Relaxed point defects in Hf5ZrN6 (C2/m)

Each is one defect in a periodic cell, named by the atoms that it adds and removes. Nearby atoms may have rearranged, and its site needn't be the most stable one. Unless it was free, the lattice is the bulk crystal's, which may come from another functional.

Os in place of one Zr atom (Hf30N36OsZr5), relaxed in r2SCAN:
72
Lattice="0 9.6217 0 8.3328 -4.8108 -0.0039 3.697 0 -10.4764" pbc="T T T"
Hf 6.475 -1.586 -10.468
Hf 12.026 -1.59 -10.476
Hf 3.707 0 -10.464
Hf 9.256 0 -10.463
Hf 6.475 1.586 -10.468
Hf 12.026 1.59 -10.476
N 10.184 -1.597 -9.165
N 7.447 0 -9.178
N 4.6 1.646 -9.184
N 10.184 1.597 -9.165
N 7.382 3.176 -9.183
N 4.619 4.811 -9.157
N 10.218 4.811 -9.176
N 7.382 6.445 -9.183
N 4.6 7.976 -9.184
Hf 8.337 -1.599 -7.865
Zr 5.555 0 -7.867
Hf 2.773 1.61 -7.857
Hf 8.337 1.599 -7.865
Hf 5.541 3.212 -7.854
Os 2.773 4.811 -7.857
Zr 8.324 4.811 -7.851
Hf 5.541 6.41 -7.854
Hf 2.773 8.012 -7.857
N 9.259 0 -6.562
N 3.694 3.214 -6.554
N 3.694 6.408 -6.554
N 9.278 -3.165 -6.534
N 6.496 -1.634 -6.535
N 3.661 0 -6.543
N 6.496 1.634 -6.535
N 9.278 3.165 -6.534
N 6.432 4.811 -6.541
Hf 7.404 3.225 -5.251
Hf 4.622 4.811 -5.256
Hf 10.172 4.811 -5.254
Hf 7.404 6.396 -5.251
Hf 4.643 -1.554 -5.217
Hf 7.368 0 -5.224
Hf 4.643 1.554 -5.217
Hf 1.853 3.221 -5.242
Hf 1.853 6.401 -5.242
N 8.322 -1.627 -3.969
N 2.76 1.642 -3.965
N 8.322 1.627 -3.969
N 5.529 3.184 -3.964
N 2.804 4.811 -3.96
N 5.529 6.437 -3.964
N 2.76 7.98 -3.965
N 5.587 0 -3.935
N 8.361 4.811 -3.945
Hf 6.484 -1.59 -2.626
Zr 3.701 0 -2.635
Hf 0.924 1.605 -2.619
Hf 6.484 1.59 -2.626
Hf 3.697 3.221 -2.616
Zr 0.924 4.811 -2.619
Zr 6.481 4.811 -2.608
Hf 3.697 6.401 -2.616
Hf 0.924 8.017 -2.619
N 7.421 -3.169 -1.277
N 4.653 -1.627 -1.278
N 1.82 0 -1.297
N 7.377 0 -1.282
N 4.653 1.627 -1.278
N 1.859 3.184 -1.273
N 7.421 3.169 -1.277
N 4.595 4.811 -1.307
N 1.859 6.437 -1.273
Hf 5.539 3.257 -0.025
Hf 2.813 4.811 -0.018
Hf 5.539 6.365 -0.025
